Relaxed structures: Fm-3m NaI(100) on R-3 Y6WO12(11-20)

5 cells of NaI(100) on 2 of Y6WO12(11-20), with [001] along [1-10-1]; the film is strained by +3.5% and −0.9% in the plane and −0.3% along its normal. The learned potential PET-MAD placed the film on the substrate, for up to three pairs of terminations. DFT then relaxed up to 6 Å on each side of the interface, with the rest of the substrate held and the rest of the film rigid, and the same atoms of each slab alone.

The strained slab of Fm-3m NaI(100) alone (30 I and 30 Na atoms), relaxed in r2SCAN+rVV10:
60
Lattice="6.4185 0 0 2.5511 16.278 0 0 0 30.24" pbc="T T F"
I 0.899 2.423 7.131
I 3.977 5.679 7.131
I 7.054 8.934 7.131
I 3.714 12.19 7.131
I 6.791 15.445 7.131
Na 4.108 2.423 7.297
Na 7.186 5.679 7.297
Na 3.845 8.934 7.297
Na 6.923 12.19 7.297
Na 3.582 15.445 7.297
Na 0.896 2.423 10.326
Na 3.974 5.679 10.326
Na 7.051 8.934 10.326
Na 3.71 12.19 10.326
Na 6.788 15.445 10.326
I 4.105 2.424 10.387
I 7.183 5.68 10.387
I 3.842 8.935 10.387
I 6.92 12.191 10.387
I 3.579 15.447 10.387
I 0.892 2.421 13.53
Na 4.101 2.421 13.53
I 3.97 5.677 13.53
Na 7.179 5.677 13.53
Na 3.838 8.933 13.53
I 7.047 8.933 13.53
I 3.706 12.188 13.53
Na 6.916 12.188 13.53
Na 3.575 15.444 13.53
I 6.784 15.444 13.53
Na 0.892 2.421 16.71
I 4.101 2.421 16.71
Na 3.97 5.677 16.71
I 7.179 5.677 16.71
I 3.838 8.933 16.71
Na 7.047 8.933 16.71
Na 3.706 12.188 16.71
I 6.916 12.188 16.71
I 3.575 15.444 16.71
Na 6.784 15.444 16.71
I 0.897 2.424 19.853
Na 4.116 2.431 19.916
I 3.974 5.68 19.853
Na 7.194 5.686 19.916
Na 3.853 8.942 19.916
I 7.052 8.936 19.853
I 3.711 12.191 19.853
Na 6.93 12.197 19.916
I 6.789 15.447 19.853
Na 3.589 15.453 19.916
Na 0.9 2.425 22.943
Na 3.978 5.681 22.943
Na 7.056 8.936 22.943
Na 3.715 12.192 22.943
Na 6.792 15.447 22.943
I 4.109 2.422 23.109
I 7.186 5.678 23.109
I 3.846 8.934 23.109
I 6.923 12.189 23.109
I 3.582 15.445 23.109
